Relaxed structures from a DFT study of these cases:
- a single Al adatom on bare TiN(100)
- a 2-atom Al cluster on bare TiN(100)
- a 3-atom Al cluster on bare TiN(100)
- a 4-atom Al cluster on bare TiN(100)
- a 5-atom Al cluster on bare TiN(100)
- a 6-atom Al cluster on bare TiN(100)

They can include metastable forms and reference structures, such as a clean host or a free molecule. Learned potentials proposed many of the starting structures, and made any amorphous part.

A slab (Al3N52Ti52), relaxed in r2SCAN+rVV10 with the first 52 atoms held:
107
Lattice="10.77 0 0 0 10.77 0 0 0 24.9" pbc="T T F"
N 0 0 2
Ti 2.071 0.414 2
N 4.142 0.828 2
Ti 6.214 1.243 2
N 8.285 1.657 2
Ti 10.356 2.071 2
N 1.657 2.485 2
Ti 3.728 2.9 2
N 5.799 3.314 2
Ti 7.87 3.728 2
N 9.942 4.142 2
Ti 1.243 4.556 2
N 3.314 4.971 2
Ti 5.385 5.385 2
N 7.456 5.799 2
Ti 9.527 6.214 2
N 0.828 6.628 2
Ti 2.9 7.042 2
N 4.971 7.456 2
Ti 7.042 7.87 2
N 9.113 8.285 2
Ti 0.414 8.699 2
N 2.485 9.113 2
Ti 4.556 9.527 2
N 6.628 9.942 2
Ti 8.699 10.356 2
Ti 0 0 4.112
N 2.071 0.414 4.112
Ti 4.142 0.828 4.112
N 6.214 1.243 4.112
Ti 8.285 1.657 4.112
N 10.356 2.071 4.112
Ti 1.657 2.485 4.112
N 3.728 2.9 4.112
Ti 5.799 3.314 4.112
N 7.87 3.728 4.112
Ti 9.942 4.142 4.112
N 1.243 4.556 4.112
Ti 3.314 4.971 4.112
N 5.385 5.385 4.112
Ti 7.456 5.799 4.112
N 9.527 6.214 4.112
Ti 0.828 6.628 4.112
N 2.9 7.042 4.112
Ti 4.971 7.456 4.112
N 7.042 7.87 4.112
Ti 9.113 8.285 4.112
N 0.414 8.699 4.112
Ti 2.485 9.113 4.112
N 4.556 9.527 4.112
Ti 6.628 9.942 4.112
N 8.699 10.356 4.112
Ti 2.071 0.414 6.221
Ti 10.349 2.064 6.222
N 1.658 2.486 6.237
Ti 3.74 2.894 6.224
Ti 7.867 3.717 6.222
N 9.944 4.145 6.233
Ti 1.248 4.559 6.213
N 3.314 4.968 6.234
Ti 5.381 5.377 6.215
N 7.456 5.799 6.237
Ti 9.531 6.221 6.215
N 0.828 6.631 6.233
Ti 2.894 7.04 6.213
N 4.968 7.453 6.233
Ti 7.045 7.881 6.222
Ti 0.402 8.704 6.224
N 2.484 9.113 6.237
Ti 4.564 9.534 6.221
N 10.768 0 6.259
N 4.145 0.828 6.258
Ti 6.222 1.237 6.293
N 8.285 1.656 6.252
N 5.802 3.311 6.26
N 9.11 8.287 6.26
N 6.627 9.942 6.252
Ti 8.691 10.362 6.293
Ti 1.648 2.501 8.233
Ti 9.954 4.172 8.228
Ti 3.303 4.966 8.231
Ti 7.456 5.8 8.232
Ti 0.84 6.632 8.231
Ti 4.958 7.426 8.228
Ti 2.494 9.097 8.233
Ti 0.072 0 8.284
Ti 4.07 0.829 8.283
N 6.227 1.233 8.343
Ti 8.349 1.746 8.311
Ti 5.78 3.375 8.285
Ti 9.133 8.224 8.285
Ti 6.563 9.852 8.311
N 8.686 10.365 8.343
N 2.071 0.414 8.413
N 10.374 2.1 8.368
N 3.716 2.91 8.363
N 7.886 3.755 8.37
N 1.248 4.563 8.381
N 5.378 5.382 8.395
N 9.534 6.216 8.395
N 2.894 7.036 8.381
N 7.027 7.843 8.37
N 0.427 8.688 8.363
N 4.538 9.498 8.368
Al 6.276 1.204 10.254
Al 8.636 10.394 10.255
Al 7.465 0.428 12.427

A slab (Al3N52Ti52), relaxed in RPBE with the first 52 atoms held:
107
Lattice="10.77 0 0 0 10.77 0 0 0 24.9" pbc="T T F"
N 0 0 2
Ti 2.071 0.414 2
N 4.142 0.828 2
Ti 6.214 1.243 2
N 8.285 1.657 2
Ti 10.356 2.071 2
N 1.657 2.485 2
Ti 3.728 2.9 2
N 5.799 3.314 2
Ti 7.87 3.728 2
N 9.942 4.142 2
Ti 1.243 4.556 2
N 3.314 4.971 2
Ti 5.385 5.385 2
N 7.456 5.799 2
Ti 9.527 6.214 2
N 0.828 6.628 2
Ti 2.9 7.042 2
N 4.971 7.456 2
Ti 7.042 7.87 2
N 9.113 8.285 2
Ti 0.414 8.699 2
N 2.485 9.113 2
Ti 4.556 9.527 2
N 6.628 9.942 2
Ti 8.699 10.356 2
Ti 0 0 4.112
N 2.071 0.414 4.112
Ti 4.142 0.828 4.112
N 6.214 1.243 4.112
Ti 8.285 1.657 4.112
N 10.356 2.071 4.112
Ti 1.657 2.485 4.112
N 3.728 2.9 4.112
Ti 5.799 3.314 4.112
N 7.87 3.728 4.112
Ti 9.942 4.142 4.112
N 1.243 4.556 4.112
Ti 3.314 4.971 4.112
N 5.385 5.385 4.112
Ti 7.456 5.799 4.112
N 9.527 6.214 4.112
Ti 0.828 6.628 4.112
N 2.9 7.042 4.112
Ti 4.971 7.456 4.112
N 7.042 7.87 4.112
Ti 9.113 8.285 4.112
N 0.414 8.699 4.112
Ti 2.485 9.113 4.112
N 4.556 9.527 4.112
Ti 6.628 9.942 4.112
N 8.699 10.356 4.112
N 10.768 0 6.298
Ti 2.067 0.406 6.27
N 4.142 0.829 6.274
Ti 6.221 1.241 6.265
N 8.288 1.654 6.308
Ti 10.352 2.07 6.268
N 1.659 2.488 6.273
Ti 3.734 2.899 6.256
N 5.803 3.311 6.273
Ti 7.876 3.728 6.266
N 9.943 4.146 6.307
Ti 1.238 4.563 6.266
N 3.316 4.97 6.269
Ti 5.391 5.38 6.257
N 7.456 5.798 6.301
Ti 9.528 6.221 6.347
N 0.825 6.627 6.298
Ti 2.892 7.047 6.269
N 4.968 7.456 6.275
Ti 7.04 7.871 6.263
N 9.109 8.285 6.274
Ti 0.407 8.697 6.335
N 2.482 9.112 6.306
Ti 4.553 9.531 6.261
N 6.625 9.943 6.3
Ti 8.704 10.351 6.35
Ti 4.136 0.841 8.3
Ti 1.675 2.508 8.297
Ti 5.795 3.306 8.299
Ti 3.338 4.961 8.293
Ti 4.968 7.449 8.301
Ti 9.011 8.266 8.346
Ti 0.061 0.079 8.377
N 6.197 1.253 8.441
Ti 8.27 1.689 8.376
Ti 9.949 4.103 8.376
Ti 7.402 5.772 8.365
N 9.533 6.222 8.424
Ti 0.911 6.579 8.378
N 7.001 7.859 8.433
N 0.393 8.697 8.408
Ti 2.535 9.121 8.363
Ti 6.56 9.944 8.364
N 8.704 10.35 8.427
N 2.087 0.433 8.459
N 10.377 2.092 8.477
N 3.736 2.899 8.467
N 7.859 3.712 8.459
N 1.276 4.55 8.456
N 5.382 5.378 8.481
N 2.916 7.031 8.46
N 4.549 9.53 8.502
Al 9.543 6.248 10.415
Al 0.22 8.662 10.386
Al 8.723 10.326 10.417

A slab (Al3N52Ti52), relaxed in PBEsol with the first 52 atoms held:
107
Lattice="10.77 0 0 0 10.77 0 0 0 24.9" pbc="T T F"
N 0 0 2
Ti 2.071 0.414 2
N 4.142 0.828 2
Ti 6.214 1.243 2
N 8.285 1.657 2
Ti 10.356 2.071 2
N 1.657 2.485 2
Ti 3.728 2.9 2
N 5.799 3.314 2
Ti 7.87 3.728 2
N 9.942 4.142 2
Ti 1.243 4.556 2
N 3.314 4.971 2
Ti 5.385 5.385 2
N 7.456 5.799 2
Ti 9.527 6.214 2
N 0.828 6.628 2
Ti 2.9 7.042 2
N 4.971 7.456 2
Ti 7.042 7.87 2
N 9.113 8.285 2
Ti 0.414 8.699 2
N 2.485 9.113 2
Ti 4.556 9.527 2
N 6.628 9.942 2
Ti 8.699 10.356 2
Ti 0 0 4.112
N 2.071 0.414 4.112
Ti 4.142 0.828 4.112
N 6.214 1.243 4.112
Ti 8.285 1.657 4.112
N 10.356 2.071 4.112
Ti 1.657 2.485 4.112
N 3.728 2.9 4.112
Ti 5.799 3.314 4.112
N 7.87 3.728 4.112
Ti 9.942 4.142 4.112
N 1.243 4.556 4.112
Ti 3.314 4.971 4.112
N 5.385 5.385 4.112
Ti 7.456 5.799 4.112
N 9.527 6.214 4.112
Ti 0.828 6.628 4.112
N 2.9 7.042 4.112
Ti 4.971 7.456 4.112
N 7.042 7.87 4.112
Ti 9.113 8.285 4.112
N 0.414 8.699 4.112
Ti 2.485 9.113 4.112
N 4.556 9.527 4.112
Ti 6.628 9.942 4.112
N 8.699 10.356 4.112
N 0 0.001 6.234
Ti 2.067 0.405 6.203
N 4.143 0.829 6.217
Ti 6.223 1.24 6.2
N 8.287 1.655 6.244
Ti 10.351 2.07 6.203
N 1.659 2.488 6.217
Ti 3.733 2.898 6.193
N 5.803 3.311 6.217
Ti 7.878 3.728 6.2
N 9.943 4.145 6.244
Ti 1.236 4.563 6.2
N 3.316 4.97 6.213
Ti 5.392 5.381 6.193
N 7.455 5.798 6.238
N 0.827 6.626 6.233
Ti 2.892 7.048 6.203
N 4.968 7.455 6.219
Ti 7.04 7.872 6.199
N 9.108 8.285 6.209
N 2.483 9.112 6.242
Ti 4.553 9.53 6.196
N 6.624 9.943 6.237
Ti 9.528 6.222 6.269
Ti 0.405 8.696 6.261
Ti 8.705 10.351 6.271
Ti 4.136 0.842 8.198
Ti 1.675 2.508 8.197
Ti 5.797 3.305 8.197
Ti 3.338 4.962 8.192
Ti 4.968 7.449 8.2
Ti 9.008 8.265 8.227
Ti 2.535 9.122 8.25
Ti 6.56 9.943 8.249
Ti 0.062 0.081 8.257
N 2.088 0.433 8.344
N 6.197 1.253 8.329
Ti 8.27 1.69 8.261
N 3.736 2.9 8.348
N 7.859 3.713 8.344
Ti 9.95 4.103 8.261
N 1.277 4.55 8.342
Ti 7.403 5.773 8.25
N 9.535 6.224 8.307
Ti 0.913 6.578 8.257
N 2.917 7.031 8.345
N 6.998 7.859 8.324
N 0.391 8.696 8.295
N 8.707 10.349 8.308
N 10.378 2.093 8.359
N 5.382 5.377 8.359
N 4.549 9.53 8.376
Al 0.207 8.66 10.227
Al 9.551 6.257 10.251
Al 8.732 10.323 10.252

A slab (Al3N52Ti52), relaxed in RPBE with the first 52 atoms held:
107
Lattice="10.77 0 0 0 10.77 0 0 0 24.9" pbc="T T F"
N 0 0 2
Ti 2.071 0.414 2
N 4.142 0.828 2
Ti 6.214 1.243 2
N 8.285 1.657 2
Ti 10.356 2.071 2
N 1.657 2.485 2
Ti 3.728 2.9 2
N 5.799 3.314 2
Ti 7.87 3.728 2
N 9.942 4.142 2
Ti 1.243 4.556 2
N 3.314 4.971 2
Ti 5.385 5.385 2
N 7.456 5.799 2
Ti 9.527 6.214 2
N 0.828 6.628 2
Ti 2.9 7.042 2
N 4.971 7.456 2
Ti 7.042 7.87 2
N 9.113 8.285 2
Ti 0.414 8.699 2
N 2.485 9.113 2
Ti 4.556 9.527 2
N 6.628 9.942 2
Ti 8.699 10.356 2
Ti 0 0 4.112
N 2.071 0.414 4.112
Ti 4.142 0.828 4.112
N 6.214 1.243 4.112
Ti 8.285 1.657 4.112
N 10.356 2.071 4.112
Ti 1.657 2.485 4.112
N 3.728 2.9 4.112
Ti 5.799 3.314 4.112
N 7.87 3.728 4.112
Ti 9.942 4.142 4.112
N 1.243 4.556 4.112
Ti 3.314 4.971 4.112
N 5.385 5.385 4.112
Ti 7.456 5.799 4.112
N 9.527 6.214 4.112
Ti 0.828 6.628 4.112
N 2.9 7.042 4.112
Ti 4.971 7.456 4.112
N 7.042 7.87 4.112
Ti 9.113 8.285 4.112
N 0.414 8.699 4.112
Ti 2.485 9.113 4.112
N 4.556 9.527 4.112
Ti 6.628 9.942 4.112
N 8.699 10.356 4.112
N 10.767 0 6.301
Ti 2.071 0.414 6.267
N 4.145 0.828 6.301
Ti 6.222 1.237 6.349
N 8.285 1.656 6.296
Ti 10.349 2.065 6.27
N 1.658 2.486 6.274
Ti 3.739 2.894 6.273
N 5.802 3.31 6.303
Ti 7.868 3.718 6.271
N 9.944 4.145 6.271
Ti 1.248 4.559 6.258
N 3.314 4.968 6.272
Ti 5.382 5.378 6.261
N 7.456 5.799 6.275
Ti 9.53 6.221 6.261
N 0.828 6.63 6.272
Ti 2.895 7.04 6.258
N 4.968 7.453 6.271
Ti 7.044 7.88 6.271
N 9.11 8.288 6.303
Ti 0.403 8.704 6.273
N 2.484 9.112 6.275
Ti 4.563 9.533 6.27
N 6.627 9.943 6.295
Ti 8.69 10.362 6.349
Ti 1.65 2.502 8.3
Ti 9.955 4.172 8.295
Ti 3.303 4.967 8.298
Ti 7.456 5.799 8.3
Ti 0.84 6.631 8.298
Ti 4.957 7.426 8.295
Ti 2.493 9.097 8.3
Ti 0.072 -0.001 8.354
Ti 4.071 0.83 8.354
N 6.227 1.233 8.435
Ti 8.35 1.746 8.385
Ti 5.78 3.375 8.356
Ti 9.133 8.223 8.356
Ti 6.562 9.852 8.384
N 8.685 10.366 8.435
N 2.071 0.414 8.504
N 10.376 2.099 8.461
N 3.717 2.91 8.456
N 7.884 3.755 8.463
N 1.249 4.562 8.469
N 5.378 5.383 8.485
N 9.534 6.215 8.485
N 2.893 7.036 8.469
N 7.028 7.843 8.463
N 0.425 8.689 8.456
N 4.537 9.499 8.461
Al 6.273 1.206 10.382
Al 8.639 10.392 10.382
Al 7.465 0.427 12.597

A slab (Al3N52Ti52), relaxed in PBEsol with the first 52 atoms held:
107
Lattice="10.77 0 0 0 10.77 0 0 0 24.9" pbc="T T F"
N 0 0 2
Ti 2.071 0.414 2
N 4.142 0.828 2
Ti 6.214 1.243 2
N 8.285 1.657 2
Ti 10.356 2.071 2
N 1.657 2.485 2
Ti 3.728 2.9 2
N 5.799 3.314 2
Ti 7.87 3.728 2
N 9.942 4.142 2
Ti 1.243 4.556 2
N 3.314 4.971 2
Ti 5.385 5.385 2
N 7.456 5.799 2
Ti 9.527 6.214 2
N 0.828 6.628 2
Ti 2.9 7.042 2
N 4.971 7.456 2
Ti 7.042 7.87 2
N 9.113 8.285 2
Ti 0.414 8.699 2
N 2.485 9.113 2
Ti 4.556 9.527 2
N 6.628 9.942 2
Ti 8.699 10.356 2
Ti 0 0 4.112
N 2.071 0.414 4.112
Ti 4.142 0.828 4.112
N 6.214 1.243 4.112
Ti 8.285 1.657 4.112
N 10.356 2.071 4.112
Ti 1.657 2.485 4.112
N 3.728 2.9 4.112
Ti 5.799 3.314 4.112
N 7.87 3.728 4.112
Ti 9.942 4.142 4.112
N 1.243 4.556 4.112
Ti 3.314 4.971 4.112
N 5.385 5.385 4.112
Ti 7.456 5.799 4.112
N 9.527 6.214 4.112
Ti 0.828 6.628 4.112
N 2.9 7.042 4.112
Ti 4.971 7.456 4.112
N 7.042 7.87 4.112
Ti 9.113 8.285 4.112
N 0.414 8.699 4.112
Ti 2.485 9.113 4.112
N 4.556 9.527 4.112
Ti 6.628 9.942 4.112
N 8.699 10.356 4.112
N 10.769 0 6.238
Ti 2.071 0.414 6.199
N 4.144 0.828 6.238
N 8.286 1.657 6.231
Ti 10.35 2.064 6.204
N 1.658 2.486 6.218
Ti 3.74 2.893 6.207
N 5.802 3.312 6.239
Ti 7.868 3.718 6.204
N 9.944 4.145 6.214
Ti 1.248 4.559 6.194
N 3.314 4.968 6.215
Ti 5.382 5.377 6.195
N 7.456 5.799 6.218
Ti 9.53 6.221 6.195
N 0.828 6.631 6.215
Ti 2.895 7.04 6.194
N 4.968 7.453 6.214
Ti 7.045 7.881 6.204
N 9.11 8.286 6.239
Ti 0.402 8.705 6.207
N 2.484 9.112 6.218
Ti 4.563 9.534 6.204
N 6.626 9.941 6.231
Ti 6.223 1.237 6.27
Ti 8.689 10.362 6.27
Ti 0.072 0 8.242
Ti 4.07 0.829 8.242
Ti 1.649 2.502 8.198
Ti 5.78 3.376 8.243
Ti 9.954 4.171 8.193
Ti 3.303 4.966 8.195
Ti 7.456 5.799 8.197
Ti 0.84 6.632 8.195
Ti 4.958 7.427 8.193
Ti 9.132 8.223 8.243
Ti 2.493 9.097 8.198
N 6.228 1.233 8.311
Ti 8.35 1.747 8.266
N 10.376 2.1 8.345
N 3.717 2.91 8.341
N 7.885 3.756 8.347
N 1.249 4.563 8.348
N 2.894 7.035 8.348
N 7.027 7.843 8.347
N 0.425 8.689 8.341
N 4.537 9.498 8.345
Ti 6.562 9.851 8.266
N 8.685 10.366 8.311
N 2.071 0.414 8.377
N 5.378 5.383 8.361
N 9.534 6.215 8.361
Al 6.278 1.203 10.221
Al 8.635 10.395 10.221
Al 7.465 0.428 12.402

A slab (Al4N52Ti52), relaxed in r2SCAN+rVV10 with the first 52 atoms held:
108
Lattice="10.77 0 0 0 10.77 0 0 0 24.9" pbc="T T F"
N 0 0 2
Ti 2.071 0.414 2
N 4.142 0.828 2
Ti 6.214 1.243 2
N 8.285 1.657 2
Ti 10.356 2.071 2
N 1.657 2.485 2
Ti 3.728 2.9 2
N 5.799 3.314 2
Ti 7.87 3.728 2
N 9.942 4.142 2
Ti 1.243 4.556 2
N 3.314 4.971 2
Ti 5.385 5.385 2
N 7.456 5.799 2
Ti 9.527 6.214 2
N 0.828 6.628 2
Ti 2.9 7.042 2
N 4.971 7.456 2
Ti 7.042 7.87 2
N 9.113 8.285 2
Ti 0.414 8.699 2
N 2.485 9.113 2
Ti 4.556 9.527 2
N 6.628 9.942 2
Ti 8.699 10.356 2
Ti 0 0 4.112
N 2.071 0.414 4.112
Ti 4.142 0.828 4.112
N 6.214 1.243 4.112
Ti 8.285 1.657 4.112
N 10.356 2.071 4.112
Ti 1.657 2.485 4.112
N 3.728 2.9 4.112
Ti 5.799 3.314 4.112
N 7.87 3.728 4.112
Ti 9.942 4.142 4.112
N 1.243 4.556 4.112
Ti 3.314 4.971 4.112
N 5.385 5.385 4.112
Ti 7.456 5.799 4.112
N 9.527 6.214 4.112
Ti 0.828 6.628 4.112
N 2.9 7.042 4.112
Ti 4.971 7.456 4.112
N 7.042 7.87 4.112
Ti 9.113 8.285 4.112
N 0.414 8.699 4.112
Ti 2.485 9.113 4.112
N 4.556 9.527 4.112
Ti 6.628 9.942 4.112
N 8.699 10.356 4.112
Ti 2.063 0.407 6.219
N 4.139 0.828 6.235
Ti 6.22 1.235 6.219
Ti 10.349 2.072 6.225
N 1.656 2.489 6.235
Ti 3.728 2.9 6.205
N 5.8 3.311 6.235
Ti 7.877 3.728 6.225
Ti 1.236 4.564 6.219
N 3.317 4.971 6.235
Ti 5.393 5.392 6.219
Ti 2.9 7.048 6.225
N 9.113 8.285 6.209
Ti 4.556 9.521 6.225
N 0 0.001 6.254
N 8.285 1.654 6.266
N 9.941 4.145 6.266
N 7.456 5.798 6.254
Ti 9.526 6.212 6.271
N 0.83 6.628 6.254
N 4.973 7.457 6.266
Ti 7.04 7.872 6.271
Ti 0.416 8.697 6.271
N 2.483 9.112 6.266
N 6.626 9.941 6.254
Ti 8.7 10.357 6.271
Ti 4.12 0.84 8.231
Ti 1.669 2.508 8.231
Ti 5.787 3.291 8.231
Ti 3.337 4.959 8.231
Ti 9.113 8.285 8.244
Ti 0.053 0.086 8.299
Ti 8.274 1.694 8.309
Ti 9.952 4.105 8.309
Ti 7.403 5.713 8.299
N 9.528 6.221 8.324
Ti 0.915 6.574 8.299
Ti 4.933 7.445 8.309
N 7.05 7.869 8.324
N 0.407 8.7 8.325
Ti 2.523 9.124 8.309
Ti 6.541 9.995 8.299
N 8.698 10.348 8.324
N 2.08 0.441 8.366
N 6.186 1.252 8.366
N 10.372 2.093 8.388
N 3.728 2.9 8.376
N 7.854 3.707 8.388
N 1.27 4.548 8.366
N 5.376 5.358 8.367
N 2.921 7.025 8.388
N 4.535 9.544 8.388
Al 9.513 6.308 10.279
Al 7.137 7.885 10.279
Al 0.32 8.684 10.279
Al 8.713 10.262 10.279

A slab (Al4N52Ti52), relaxed in r2SCAN+rVV10 with the first 52 atoms held:
108
Lattice="10.77 0 0 0 10.77 0 0 0 24.9" pbc="T T F"
N 0 0 2
Ti 2.071 0.414 2
N 4.142 0.828 2
Ti 6.214 1.243 2
N 8.285 1.657 2
Ti 10.356 2.071 2
N 1.657 2.485 2
Ti 3.728 2.9 2
N 5.799 3.314 2
Ti 7.87 3.728 2
N 9.942 4.142 2
Ti 1.243 4.556 2
N 3.314 4.971 2
Ti 5.385 5.385 2
N 7.456 5.799 2
Ti 9.527 6.214 2
N 0.828 6.628 2
Ti 2.9 7.042 2
N 4.971 7.456 2
Ti 7.042 7.87 2
N 9.113 8.285 2
Ti 0.414 8.699 2
N 2.485 9.113 2
Ti 4.556 9.527 2
N 6.628 9.942 2
Ti 8.699 10.356 2
Ti 0 0 4.112
N 2.071 0.414 4.112
Ti 4.142 0.828 4.112
N 6.214 1.243 4.112
Ti 8.285 1.657 4.112
N 10.356 2.071 4.112
Ti 1.657 2.485 4.112
N 3.728 2.9 4.112
Ti 5.799 3.314 4.112
N 7.87 3.728 4.112
Ti 9.942 4.142 4.112
N 1.243 4.556 4.112
Ti 3.314 4.971 4.112
N 5.385 5.385 4.112
Ti 7.456 5.799 4.112
N 9.527 6.214 4.112
Ti 0.828 6.628 4.112
N 2.9 7.042 4.112
Ti 4.971 7.456 4.112
N 7.042 7.87 4.112
Ti 9.113 8.285 4.112
N 0.414 8.699 4.112
Ti 2.485 9.113 4.112
N 4.556 9.527 4.112
Ti 6.628 9.942 4.112
N 8.699 10.356 4.112
Ti 6.202 1.249 6.207
N 8.28 1.663 6.233
Ti 10.363 2.074 6.217
Ti 3.72 2.882 6.219
N 5.799 3.314 6.236
Ti 7.876 3.745 6.222
Ti 1.238 4.559 6.22
N 3.318 4.964 6.235
Ti 5.395 5.379 6.21
Ti 2.892 7.041 6.215
N 4.976 7.454 6.234
Ti 7.057 7.865 6.217
Ti 4.548 9.536 6.214
N 6.624 9.944 6.234
Ti 8.701 10.35 6.215
N 10.769 0.001 6.253
Ti 2.063 0.401 6.295
N 4.137 0.824 6.264
N 1.655 2.482 6.266
N 9.944 4.148 6.262
N 7.461 5.804 6.26
Ti 9.537 6.228 6.308
N 0.828 6.627 6.26
N 9.115 8.287 6.26
Ti 0.413 8.698 6.288
N 2.485 9.11 6.253
Ti 8.251 1.664 8.227
Ti 5.8 3.31 8.233
Ti 3.343 4.964 8.23
Ti 4.987 7.449 8.227
Ti 6.608 9.949 8.228
Ti 10.687 0.076 8.299
N 2.057 0.389 8.316
Ti 4.181 0.839 8.309
Ti 1.668 2.532 8.307
Ti 9.937 4.079 8.284
Ti 7.398 5.785 8.287
Ti 0.915 6.574 8.324
Ti 9.041 8.353 8.322
N 0.414 8.697 8.338
Ti 2.577 9.056 8.298
N 6.2 1.251 8.392
N 10.323 2.086 8.377
N 3.74 2.906 8.352
N 7.857 3.722 8.367
N 1.27 4.54 8.385
N 5.394 5.375 8.391
N 9.541 6.236 8.352
N 2.941 7.021 8.375
N 7.024 7.883 8.367
N 4.579 9.511 8.362
N 8.662 10.383 8.375
Al 2.031 0.347 10.252
Al 9.566 6.293 10.26
Al 0.483 8.801 10.269
Al 10.434 7.462 12.374

A slab (Al4N52Ti52), relaxed in RPBE with the first 52 atoms held:
108
Lattice="10.77 0 0 0 10.77 0 0 0 24.9" pbc="T T F"
N 0 0 2
Ti 2.071 0.414 2
N 4.142 0.828 2
Ti 6.214 1.243 2
N 8.285 1.657 2
Ti 10.356 2.071 2
N 1.657 2.485 2
Ti 3.728 2.9 2
N 5.799 3.314 2
Ti 7.87 3.728 2
N 9.942 4.142 2
Ti 1.243 4.556 2
N 3.314 4.971 2
Ti 5.385 5.385 2
N 7.456 5.799 2
Ti 9.527 6.214 2
N 0.828 6.628 2
Ti 2.9 7.042 2
N 4.971 7.456 2
Ti 7.042 7.87 2
N 9.113 8.285 2
Ti 0.414 8.699 2
N 2.485 9.113 2
Ti 4.556 9.527 2
N 6.628 9.942 2
Ti 8.699 10.356 2
Ti 0 0 4.112
N 2.071 0.414 4.112
Ti 4.142 0.828 4.112
N 6.214 1.243 4.112
Ti 8.285 1.657 4.112
N 10.356 2.071 4.112
Ti 1.657 2.485 4.112
N 3.728 2.9 4.112
Ti 5.799 3.314 4.112
N 7.87 3.728 4.112
Ti 9.942 4.142 4.112
N 1.243 4.556 4.112
Ti 3.314 4.971 4.112
N 5.385 5.385 4.112
Ti 7.456 5.799 4.112
N 9.527 6.214 4.112
Ti 0.828 6.628 4.112
N 2.9 7.042 4.112
Ti 4.971 7.456 4.112
N 7.042 7.87 4.112
Ti 9.113 8.285 4.112
N 0.414 8.699 4.112
Ti 2.485 9.113 4.112
N 4.556 9.527 4.112
Ti 6.628 9.942 4.112
N 8.699 10.356 4.112
Ti 3.728 2.9 6.247
N 0 0.001 6.295
Ti 2.064 0.409 6.264
N 4.139 0.828 6.271
Ti 6.219 1.236 6.264
N 8.286 1.655 6.306
Ti 10.351 2.072 6.271
N 1.657 2.488 6.271
N 5.799 3.311 6.271
Ti 7.875 3.728 6.271
N 9.94 4.145 6.306
Ti 1.237 4.563 6.264
N 3.317 4.971 6.271
Ti 5.392 5.391 6.264
N 7.456 5.799 6.295
Ti 9.526 6.212 6.323
N 0.829 6.628 6.295
Ti 2.9 7.046 6.271
N 4.973 7.457 6.306
Ti 7.041 7.872 6.323
N 9.113 8.285 6.251
Ti 0.416 8.697 6.323
N 2.483 9.112 6.306
Ti 4.556 9.523 6.271
N 6.627 9.942 6.295
Ti 8.7 10.357 6.323
Ti 4.12 0.841 8.295
Ti 1.669 2.507 8.295
Ti 5.787 3.292 8.295
Ti 3.336 4.958 8.295
Ti 9.113 8.285 8.311
Ti 0.054 0.085 8.369
Ti 8.274 1.695 8.376
Ti 9.952 4.104 8.376
Ti 7.402 5.714 8.369
N 9.528 6.221 8.413
Ti 0.913 6.574 8.369
Ti 4.933 7.446 8.376
N 7.049 7.869 8.413
N 0.407 8.7 8.413
Ti 2.523 9.124 8.376
Ti 6.543 9.995 8.369
N 8.698 10.348 8.413
N 2.08 0.439 8.454
N 6.188 1.252 8.454
N 10.371 2.091 8.479
N 3.728 2.9 8.461
N 7.855 3.708 8.479
N 1.268 4.548 8.454
N 5.376 5.36 8.454
N 2.92 7.026 8.479
N 4.537 9.543 8.479
Al 9.515 6.294 10.412
Al 7.122 7.882 10.412
Al 0.333 8.687 10.412
Al 8.71 10.274 10.412

A slab (Al4N52Ti52), relaxed in PBEsol with the first 52 atoms held:
108
Lattice="10.77 0 0 0 10.77 0 0 0 24.9" pbc="T T F"
N 0 0 2
Ti 2.071 0.414 2
N 4.142 0.828 2
Ti 6.214 1.243 2
N 8.285 1.657 2
Ti 10.356 2.071 2
N 1.657 2.485 2
Ti 3.728 2.9 2
N 5.799 3.314 2
Ti 7.87 3.728 2
N 9.942 4.142 2
Ti 1.243 4.556 2
N 3.314 4.971 2
Ti 5.385 5.385 2
N 7.456 5.799 2
Ti 9.527 6.214 2
N 0.828 6.628 2
Ti 2.9 7.042 2
N 4.971 7.456 2
Ti 7.042 7.87 2
N 9.113 8.285 2
Ti 0.414 8.699 2
N 2.485 9.113 2
Ti 4.556 9.527 2
N 6.628 9.942 2
Ti 8.699 10.356 2
Ti 0 0 4.112
N 2.071 0.414 4.112
Ti 4.142 0.828 4.112
N 6.214 1.243 4.112
Ti 8.285 1.657 4.112
N 10.356 2.071 4.112
Ti 1.657 2.485 4.112
N 3.728 2.9 4.112
Ti 5.799 3.314 4.112
N 7.87 3.728 4.112
Ti 9.942 4.142 4.112
N 1.243 4.556 4.112
Ti 3.314 4.971 4.112
N 5.385 5.385 4.112
Ti 7.456 5.799 4.112
N 9.527 6.214 4.112
Ti 0.828 6.628 4.112
N 2.9 7.042 4.112
Ti 4.971 7.456 4.112
N 7.042 7.87 4.112
Ti 9.113 8.285 4.112
N 0.414 8.699 4.112
Ti 2.485 9.113 4.112
N 4.556 9.527 4.112
Ti 6.628 9.942 4.112
N 8.699 10.356 4.112
N 0.001 0.002 6.233
Ti 2.064 0.407 6.2
N 4.14 0.828 6.216
Ti 6.221 1.236 6.199
N 8.286 1.656 6.243
Ti 10.35 2.071 6.206
N 1.657 2.488 6.216
Ti 3.728 2.9 6.185
N 5.8 3.311 6.216
Ti 7.877 3.728 6.205
N 9.941 4.144 6.243
Ti 1.235 4.563 6.199
N 3.317 4.971 6.216
Ti 5.392 5.392 6.2
N 7.455 5.797 6.232
N 0.83 6.627 6.232
Ti 2.9 7.048 6.205
N 4.972 7.457 6.243
N 9.113 8.285 6.186
N 2.484 9.112 6.243
Ti 4.556 9.521 6.205
N 6.626 9.943 6.232
Ti 9.525 6.212 6.251
Ti 7.041 7.873 6.251
Ti 0.416 8.697 6.251
Ti 8.701 10.357 6.251
Ti 4.12 0.84 8.195
Ti 1.669 2.508 8.195
Ti 5.787 3.292 8.195
Ti 3.336 4.959 8.195
Ti 9.113 8.285 8.195
Ti 0.054 0.086 8.256
N 2.081 0.44 8.342
N 6.188 1.252 8.342
Ti 8.274 1.695 8.263
N 3.728 2.9 8.343
Ti 9.952 4.104 8.262
N 1.268 4.547 8.342
N 5.375 5.359 8.342
Ti 7.402 5.713 8.255
N 9.528 6.222 8.297
Ti 0.915 6.574 8.255
Ti 4.933 7.445 8.263
N 7.051 7.87 8.297
N 0.405 8.7 8.297
Ti 2.523 9.124 8.263
Ti 6.542 9.995 8.255
N 8.698 10.347 8.297
N 10.372 2.091 8.363
N 7.855 3.708 8.363
N 2.92 7.026 8.363
N 4.536 9.543 8.363
Al 9.512 6.308 10.249
Al 7.136 7.886 10.249
Al 0.319 8.683 10.249
Al 8.714 10.261 10.249
